Relaxed structures: amorphous Ge40Te36Se24

A learned potential made each cell by melting and quenching, and DFT then relaxed it at 0 K.

A cell of the glass, with its volume free (40 Ge, 24 Se and 36 Te atoms), relaxed in r2SCAN+rVV10:
100
Lattice="14.481 0 0 0 14.481 0 0 0 14.481" pbc="T T T"
Te 14.471 2.638 0.006
Te 12.672 10.649 0.2
Ge 1.423 4.676 0.659
Te 8.613 13.151 0.748
Ge 4.338 6.56 0.889
Se 6.736 6.558 0.896
Te 11.456 7.061 1.048
Ge 0.629 9.146 0.956
Se 2.351 14.117 1.274
Se 3.659 4.346 1.447
Se 8.279 9.866 1.788
Ge 0.163 0.685 1.858
Te 7.997 2.498 1.87
Ge 6.622 0.043 2.032
Ge 9.784 5.169 2.256
Te 3.348 8.287 2.544
Ge 10.173 8.638 2.629
Se 0.243 5.556 2.657
Ge 12.996 11.352 2.66
Te 5.003 11.957 2.906
Se 0.757 10.695 2.958
Se 11.485 3.272 3.078
Ge 6.806 8.044 3.09
Ge 13.503 7.833 3.438
Te 12.445 13.839 3.405
Ge 3.371 13.935 3.408
Te 0.909 2.247 3.899
Se 4.467 1.475 4.038
Se 9.038 7.063 4.03
Ge 9.511 2.033 4.128
Se 11.472 10.067 4.084
Ge 2.304 6.253 4.16
Te 8.005 13.93 4.295
Ge 13.238 3.964 4.711
Se 1.633 13.143 4.891
Se 12.12 6.456 5.216
Te 8.237 3.975 5.308
Se 0.883 8.187 5.318
Ge 5.411 11.295 5.415
Ge 6.05 0.611 5.622
Se 7.348 9.95 5.572
Te 5.344 6.296 5.763
Te 11.058 13.043 5.768
Ge 0.678 0.666 6.079
Ge 10.623 1.096 6.228
Se 3.594 9.982 6.17
Ge 13.974 6.784 6.677
Se 5.234 13.198 6.871
Ge 6.957 2.515 6.981
Te 12.524 2.588 7.116
Te 1.037 4.709 7.11
Ge 10.974 8.975 7.104
Te 14.348 11.026 7.059
Ge 2.429 11.974 7.092
Ge 6.311 8.398 7.295
Te 8.879 7.161 7.651
Te 2.554 1.361 7.788
Te 5.276 4.448 7.887
Te 13.817 13.564 8.019
Te 8.774 0.948 8.128
Se 10.459 11.024 8.489
Te 12.986 7.907 8.806
Te 2.43 6.322 8.929
Ge 11.404 5.598 9.304
Ge 1.839 13.668 9.368
Ge 0.428 2.729 9.575
Se 6.686 11.17 9.694
Ge 8.641 7.973 10.084
Te 3.178 9.707 10.125
Ge 8.91 10.372 10.098
Te 4.951 14.259 10.145
Se 9.238 3.736 10.468
Ge 2.018 4.433 10.796
Se 13.091 4.428 10.854
Se 4.249 3.604 11.117
Se 6.547 7.403 11.068
Ge 5.572 9.625 11.146
Ge 7.45 14.247 11.069
Te 11.574 0.42 11.182
Te 14.028 11.531 11.241
Te 1.089 0.818 11.541
Ge 11.262 3 11.487
Te 10.648 7.139 11.504
Ge 3.677 1.363 11.779
Ge 1.371 9.835 12.033
Te 14.418 7.683 12.371
Ge 8.889 5.195 12.486
Te 9.71 11.029 12.469
Te 7.087 1.876 12.761
Ge 1.725 5.866 12.905
Ge 7.525 12.433 12.949
Se 3.808 7.034 13.106
Te 5.807 10.361 13.674
Ge 14.44 12.588 13.727
Te 12.271 14.444 13.821
Te 10.861 3.909 13.888
Ge 7.977 8.626 14.02
Se 2.186 10.62 14.088
Te 4.799 0.909 14.151
Ge 9.346 1.28 14.327

A cell of the glass, with its volume free (40 Ge, 24 Se and 36 Te atoms), relaxed in r2SCAN+rVV10:
100
Lattice="14.5726 0 0 0 14.5726 0 0 0 14.5726" pbc="T T T"
Se 9.867 2.969 0.231
Te 0.464 7.201 0.248
Ge 12.433 7.087 0.413
Se 1.428 0.022 0.598
Ge 0.004 1.975 0.603
Te 7.801 13.513 0.57
Se 11.617 9.054 1.452
Ge 10.511 0.083 1.55
Ge 2.792 8.421 1.635
Se 12.491 5.087 1.748
Te 8.511 6.251 1.745
Te 1.417 3.849 1.795
Ge 9.245 8.755 1.774
Ge 3.46 2.263 2.084
Te 4.499 12.919 2.107
Se 11.074 12.264 2.182
Ge 14.37 13.4 2.237
Te 12.953 1.264 2.506
Te 1.134 10.217 2.829
Te 5.562 3.497 2.982
Te 5.075 9.178 3.119
Ge 3.189 0.179 3.408
Se 2.749 6.238 3.609
Ge 3.408 11.124 3.612
Ge 9.767 12.025 4.134
Se 9.39 2.989 4.227
Se 13.697 7.137 4.24
Te 8.622 9.696 4.158
Ge 10.375 0.761 4.319
Se 1.192 13.878 4.292
Te 8.041 13.983 4.46
Ge 11.583 4.293 4.783
Ge 4.262 4.716 5.047
Ge 0.879 5.859 5.09
Se 4.52 0.65 5.354
Te 0.846 3.225 5.379
Te 9.938 6.376 5.381
Ge 3.858 8.048 5.427
Ge 11.852 8.352 5.481
Se 5.705 6.489 5.885
Ge 3.349 11.419 6.102
Te 11.572 12.076 6.058
Te 7.799 3.378 6.385
Te 11.578 0.686 6.853
Ge 3.539 13.748 6.919
Te 1.05 10.519 7.023
Se 4.836 10.004 7.283
Te 11.809 3.482 7.423
Se 7.667 11.676 7.365
Ge 7.722 14.187 7.379
Te 1.696 6.588 7.478
Se 4.05 3.088 7.66
Ge 1.738 3.99 7.714
Ge 9.495 4.987 7.753
Se 1.479 14.529 7.856
Ge 9.899 11.694 8.089
Te 12.376 8.064 8.168
Te 8.01 8.099 8.365
Ge 6.107 4.245 8.603
Se 5.163 13.951 8.707
Ge 1.009 12.411 8.903
Ge 10.284 9.351 8.999
Ge 2.946 9.512 9.015
Te 9.917 14.017 9.501
Ge 4.322 1.487 9.597
Te 13.061 12.566 9.629
Se 4.889 6.035 9.846
Te 0.466 3.426 9.865
Se 2.779 11.731 10.27
Se 6.337 2.439 10.462
Ge 6.725 7.456 10.524
Te 10.435 2.802 10.733
Te 0.175 8.649 10.88
Ge 2.239 1.822 10.953
Ge 13.021 10.565 11.307
Te 8.02 12.907 11.429
Se 0.74 0.112 11.541
Se 5.628 9.282 11.539
Te 10.576 9.662 11.579
Se 8.085 6.16 12.049
Ge 5.605 4.444 12.267
Ge 3.668 7.944 12.337
Ge 9.832 1.556 12.829
Te 2.873 3.568 12.805
Te 4.498 14.343 12.755
Te 13.452 2.67 12.921
Se 11.378 6.227 13.033
Ge 7.594 0.52 13.095
Ge 1.973 13.13 13.055
Ge 0.802 9.332 13.351
Te 11.492 14.173 13.506
Ge 9.596 12.116 13.612
Te 13.759 11.352 13.702
Se 3.083 9.917 13.839
Ge 11.797 4.194 14.212
Ge 7.283 7.083 14.178
Ge 4.201 1.818 14.31
Te 6.622 2.784 14.429
Te 4.773 6.403 14.376
Te 7.711 9.64 14.362

A cell of the glass, with its volume free (40 Ge, 24 Se and 36 Te atoms), relaxed in r2SCAN+rVV10:
100
Lattice="14.4386 0 0 0 14.4386 0 0 0 14.4386" pbc="T T T"
Te 13.533 3.851 0.088
Se 2.441 2.705 0.605
Ge 4.831 9.42 0.822
Te 7.023 10.841 0.75
Ge 0.356 14.361 0.754
Te 13.607 11.808 0.895
Ge 0.455 5.855 1.009
Ge 7.676 0.552 1.186
Ge 11.419 5.178 1.255
Se 12.95 7.302 1.3
Se 5.282 7.152 1.472
Se 8.782 2.79 1.794
Ge 11.362 12.898 2.211
Se 5.174 0.549 2.431
Te 12.458 0.902 2.433
Se 10.353 9.735 2.439
Te 2.818 9.757 2.543
Ge 3.653 2.444 2.647
Te 8.518 6.716 2.56
Ge 3.42 7.267 2.989
Se 1.64 5.662 3.07
Ge 8.169 10.916 3.108
Ge 7.572 4.326 3.207
Te 8.682 13.54 3.436
Ge 5.147 4.062 3.855
Te 12.132 4.553 3.856
Te 1.578 1.729 4.048
Ge 10.683 2.166 4.149
Se 13.973 8.727 4.238
Ge 11.804 9.712 4.356
Ge 10.123 6.186 4.575
Ge 6.112 14.352 4.685
Te 12.191 12.309 4.799
Te 0.598 12.556 4.887
Te 6.893 9.882 5.03
Te 4.476 6.246 5.164
Te 3.814 12.861 5.455
Te 8.498 4.477 5.71
Ge 3.191 0.946 5.944
Ge 0.563 10.123 5.904
Te 5.467 2.477 5.962
Te 12.559 1.369 6.162
Te 10.505 8.281 6.168
Te 2.738 8.923 6.536
Se 13.54 5.811 6.755
Ge 5.456 11.183 7.123
Ge 10.466 14.409 7.362
Ge 11.778 3.534 7.606
Te 2.635 4.08 7.741
Se 7.565 7.421 7.736
Se 10.606 11.334 7.804
Se 7.156 12.874 7.812
Ge 5.882 5.683 8.112
Se 14 10.235 8.053
Te 1.934 1.406 8.203
Te 9.071 2.356 8.238
Ge 12.572 7.506 8.378
Ge 0.332 5.022 8.6
Ge 8.398 10.971 8.77
Ge 6.343 9.062 9.016
Ge 1.595 9.035 9.072
Te 6.022 1.005 9.22
Te 10.397 5.7 9.265
Se 4.312 7.322 9.257
Te 3.773 11.613 9.589
Se 11.622 0.02 9.673
Te 13.482 3.001 9.716
Ge 1.351 12.899 9.877
Se 0.296 6.891 10.051
Ge 11.5 11.857 10.08
Ge 9.715 1.281 10.481
Se 6.861 4.83 10.45
Ge 4.844 13.695 10.731
Se 11.31 9.097 10.824
Ge 5.368 2.985 10.883
Se 9.193 11.767 11.116
Ge 9.659 7.356 11.161
Te 3.001 4.156 11.263
Ge 11.957 4.706 11.408
Ge 5.216 6.534 11.512
Te 7.336 8.489 11.582
Te 0.394 11.01 11.613
Te 2.547 0.249 11.693
Ge 8.538 13.952 11.871
Se 10.219 2.933 12.087
Se 6.322 13.193 12.57
Te 13.679 0.561 12.8
Te 4.156 9.717 12.761
Ge 12.658 12.284 12.801
Te 6.071 2.071 13.249
Ge 12.553 7.358 13.18
Se 10.187 6.325 13.263
Te 11.333 9.775 13.355
Ge 3.372 4.55 13.811
Ge 1.895 10.771 13.842
Se 2.082 6.631 13.888
Se 9.79 13.999 13.979
Ge 11.442 1.561 14.127
Te 2.82 13.304 14.101
Te 5.957 4.634 14.334

A cell of the glass, with its volume free (40 Ge, 24 Se and 36 Te atoms), relaxed in r2SCAN+rVV10:
100
Lattice="14.4607 0 0 0 14.4607 0 0 0 14.4607" pbc="T T T"
Ge 5.971 12.345 0.121
Te 3.421 12.899 0.072
Te 10.574 10.506 0.154
Te 11.871 0.076 0.459
Te 5.916 7.861 0.661
Ge 4.657 0.845 1.083
Te 9.439 6.911 1.322
Se 4.079 4.445 1.427
Ge 3.513 6.921 1.516
Te 0.084 11.732 1.481
Ge 12.03 12.19 1.491
Se 1.63 1.456 1.645
Ge 9.649 3.035 1.584
Te 11.361 4.984 2.096
Se 0.458 5.568 2.123
Se 6.72 11.566 2.248
Ge 1.993 3.748 2.286
Te 7.282 3.731 2.257
Se 3.027 10.084 2.309
Ge 10.652 9.076 2.364
Ge 5.358 9.66 2.493
Ge 10.98 1.213 2.631
Ge 7.34 6.366 3.013
Te 13.06 8.286 3.166
Se 4.949 0.669 3.546
Se 12.748 2.421 3.649
Ge 2.671 1.151 3.83
Ge 14.405 10.536 3.812
Ge 11.152 12.171 3.828
Ge 4.305 6.911 4.016
Se 9.867 14.164 4.107
Te 9.517 10.211 4.439
Se 2.02 3.34 4.637
Se 1.961 7.521 4.656
Se 5.704 8.789 4.692
Ge 2.351 10.06 4.737
Ge 11.301 4.127 4.885
Se 12.991 11.837 5.288
Te 1.463 13.835 5.251
Te 9.07 6.352 5.377
Te 4.866 4.789 5.565
Te 13.457 5.306 5.83
Ge 12.303 7.743 6.033
Te 7.846 2.34 6.074
Te 5.391 12.147 6.278
Ge 7.289 4.894 6.505
Te 10.408 2.411 7.049
Ge 1.564 6.92 7.041
Ge 3.415 13.719 6.97
Te 9.34 12.815 7.408
Te 14.28 8.877 7.473
Se 4.457 1.239 7.616
Ge 6.655 14.252 7.636
Te 3.713 8.443 7.717
Te 7.344 9.428 7.932
Te 10.947 6.538 8.364
Ge 13.344 2.903 8.526
Se 1.131 1.806 8.752
Se 13.133 13.365 8.75
Se 11.285 10.232 8.862
Te 2.332 12.235 8.864
Se 7.444 5.224 8.962
Ge 4.997 11.019 8.993
Ge 8.542 7.428 9.139
Ge 10.153 0.12 9.338
Te 3.347 4.591 9.292
Ge 8.652 11.386 9.601
Ge 9.697 3.629 9.672
Ge 0.672 14.157 9.792
Ge 3.605 7.115 9.873
Te 13.959 5.205 9.998
Te 6.375 13.075 10.122
Te 8.02 1.571 10.155
Ge 11.612 8.267 10.231
Ge 12.268 11.805 10.383
Ge 5.414 3.117 10.744
Te 12.093 1.839 10.766
Ge 1.599 3.552 11.172
Se 5.47 7.59 11.275
Ge 4.719 9.896 11.367
Ge 1.839 7.877 11.491
Te 9.306 8.123 11.591
Ge 13.789 8.453 11.564
Te 10.33 12.947 11.657
Se 13.959 10.866 11.77
Ge 12.42 4.144 11.874
Ge 3.399 13.955 11.975
Te 0.721 14.295 12.346
Se 3.847 1.99 12.429
Se 6.251 4.637 12.531
Te 9.939 4.923 12.522
Se 2.707 9.754 12.735
Te 6.82 10.741 12.709
Te 2.386 5.754 12.98
Te 9.719 2.358 13.505
Se 13.66 3.566 13.815
Se 13.173 7.6 13.797
Ge 5.712 2.879 14.121
Ge 0.113 5.711 14.223
Te 7.175 0.162 14.442

A cell of the glass, with its volume free (40 Ge, 24 Se and 36 Te atoms), relaxed in r2SCAN+rVV10:
100
Lattice="14.5922 0 0 0 14.5922 0 0 0 14.5922" pbc="T T T"
Ge 14.166 3.143 0.147
Te 2.627 7.376 0.115
Ge 9.915 3.306 0.231
Se 8.53 9.839 0.171
Ge 3.331 2.971 0.495
Te 8.463 13.967 0.607
Te 12.683 9.267 0.932
Te 6.286 5.762 1.196
Te 10.16 5.963 1.271
Te 11.864 1.767 1.355
Ge 1.439 14.455 1.418
Ge 3.668 5.362 1.565
Te 14.135 5.484 1.685
Ge 3.886 9.115 1.832
Ge 8.479 11.629 1.825
Te 13.808 13.16 1.798
Se 1.335 2.271 1.881
Te 4.971 1.255 2.002
Te 1.309 9.773 2.426
Se 8.457 2.941 2.483
Ge 10.373 8.902 2.606
Ge 7.544 0.626 2.896
Ge 11.962 5.645 3.144
Se 10.434 11.388 3.072
Se 2.797 13.529 3.142
Te 6.239 11.642 3.186
Ge 10.534 2.233 3.498
Ge 0.898 12.116 3.525
Te 3.633 6.639 4.029
Ge 0.795 7.758 4.322
Te 7.977 7.935 4.304
Te 12.181 7.855 4.563
Se 14.166 0.731 4.672
Se 11.395 4.033 4.813
Te 9.876 0.11 4.85
Se 3.138 2.535 4.889
Ge 6.993 10.179 5.225
Ge 2.636 4.779 5.657
Ge 12.347 14.254 5.707
Se 6.928 3.208 5.774
Ge 0.328 11.764 5.927
Se 0.304 5.201 5.991
Ge 9.83 7.266 6.119
Se 12.533 11.916 6.095
Ge 4.928 2.024 6.382
Se 5.271 14.263 6.357
Te 8.785 11.596 6.468
Te 0.98 9.303 6.575
Te 4.86 9.733 6.599
Ge 0.65 1.2 6.887
Te 1.516 13.325 7.567
Te 9.919 9.424 7.733
Te 12.518 1.279 7.811
Se 3.664 5.311 7.76
Ge 7.878 2.799 7.926
Se 6.9 6.585 7.98
Ge 0.709 6.351 8.208
Se 8.515 0.56 8.397
Ge 4.278 3.126 8.476
Te 10.044 4.169 8.48
Ge 6.348 14.168 8.506
Te 12.582 6.865 8.567
Ge 6.351 9.002 8.782
Ge 9.011 6.69 9.142
Te 0.266 3.831 9.4
Se 10.754 12.624 9.393
Te 6.889 11.861 9.51
Se 6.334 3.379 9.676
Se 13.739 10.49 9.951
Ge 12.148 14.428 9.951
Te 2.566 2.047 10.102
Ge 5.691 6.015 10.236
Te 4.144 8.273 10.449
Te 5.118 0.429 10.637
Ge 13.042 8.324 10.652
Se 3.054 11.736 10.798
Ge 9.612 3.376 11.155
Ge 9.384 13.372 11.321
Te 14.388 14.158 11.295
Se 10.767 0.98 11.555
Ge 5.271 12.487 11.62
Ge 14.296 4.942 11.698
Te 8.008 6.198 11.836
Se 0.186 7.303 11.934
Te 10.701 8.365 11.873
Ge 13.708 11.749 11.973
Te 11.852 4.309 12.5
Se 4.35 5.037 12.471
Ge 4.928 7.555 13.099
Ge 2.585 11.74 13.08
Se 1.339 4.104 13.196
Te 7.317 2.135 13.261
Te 11.447 12.45 13.259
Ge 6.465 4.61 13.432
Se 0.513 10.703 13.607
Te 2.447 14.377 13.593
Ge 10.8 10.012 13.912
Ge 5.778 0.029 14.285
Ge 12.387 6.751 14.269
Te 4.64 10.822 14.404

A cell of the glass, with its volume free (40 Ge, 24 Se and 36 Te atoms), relaxed in r2SCAN+rVV10:
100
Lattice="14.5373 0 0 0 14.5373 0 0 0 14.5373" pbc="T T T"
Ge 11.872 5.082 0.328
Se 4.743 10.291 0.582
Ge 14.117 10.827 0.558
Te 5.404 14.408 0.867
Se 9.55 0.376 0.985
Te 8.069 7.436 1.101
Te 14.319 5.938 1.215
Te 1.656 12.778 1.203
Ge 4.124 7.977 1.379
Ge 11.582 1.567 1.468
Ge 3.276 3.386 1.63
Se 1.251 2.117 1.788
Te 7.406 3.405 1.98
Ge 3.078 10.882 2.212
Ge 5.248 2.055 2.316
Se 11.068 10.304 2.307
Se 1.98 8.807 2.354
Ge 5.97 6.573 2.536
Te 13.016 14.264 2.562
Ge 8.986 9.234 2.737
Se 11.218 3.448 2.899
Ge 0.558 4.13 2.891
Te 7.584 11.436 2.854
Se 2.801 5.008 3.308
Ge 10.254 12.386 3.595
Te 13 8.047 4.114
Ge 13.169 3.213 4.366
Te 4.117 12.007 4.361
Te 0.097 11.776 4.457
Te 4.658 1.438 4.704
Ge 12.462 0.845 4.862
Te 6.221 8.046 4.854
Te 8.982 8.083 5.08
Ge 6.446 10.802 5.216
Se 8.714 3.089 5.617
Te 2.788 7.618 5.633
Ge 12.861 10.134 5.645
Te 8.199 13.829 5.67
Ge 10.079 1.125 5.812
Se 10.924 11.495 5.931
Ge 0.196 7.427 5.998
Ge 13.844 13.679 6.129
Se 12.258 4.434 6.209
Se 1.59 3.748 6.395
Ge 2.183 11.519 6.36
Ge 6.735 1.787 6.492
Te 5.463 4.541 6.562
Te 1.794 14.409 6.734
Ge 14.372 5.198 7.006
Ge 3.08 5.51 7.261
Te 14.325 9.405 7.694
Se 8.635 6.431 7.923
Se 5.294 9.553 7.863
Se 5.242 13.295 7.988
Te 10.729 0.881 8.337
Te 13.143 12.585 8.411
Ge 8.053 14.384 8.404
Ge 10.031 3.547 8.525
Ge 6.771 5.252 8.723
Ge 8.485 8.704 9.123
Te 11.148 8.21 9.204
Ge 6.195 11.362 9.157
Ge 0.768 13.894 9.161
Te 3.572 2.136 9.415
Te 8.699 11.862 9.356
Te 14.353 5.622 9.516
Ge 2.543 5.544 9.808
Te 7.698 3.12 9.869
Se 2.296 8.002 9.938
Ge 4.572 8.513 9.911
Ge 4.17 14.185 9.941
Te 14.084 1.41 10.178
Se 2.408 12.573 10.302
Se 5.642 6.411 10.505
Se 11.703 3.685 10.552
Te 12.016 10.3 10.892
Ge 10.186 6.262 10.997
Ge 1.737 2.223 11.306
Te 5.259 10.507 11.466
Se 5.829 14.095 11.642
Se 9.845 0.397 11.788
Te 8.36 8.21 11.956
Ge 10.703 2.563 12.352
Te 1.204 4.452 12.577
Te 12.457 6.644 12.582
Te 5.377 3.422 12.699
Ge 10.241 9.842 12.759
Te 0.926 10.14 12.88
Se 2.272 0.668 13.063
Ge 4.621 0.957 13.184
Te 13.007 12.66 13.284
Se 9.245 4.022 13.487
Ge 2.981 11.739 13.452
Se 8.99 11.716 13.599
Ge 10.541 13.546 13.672
Se 3.709 6.947 13.76
Te 12.849 2.479 13.899
Ge 3.402 4.594 14.012
Ge 7.728 2.156 14.173
Te 11.806 8.581 14.534
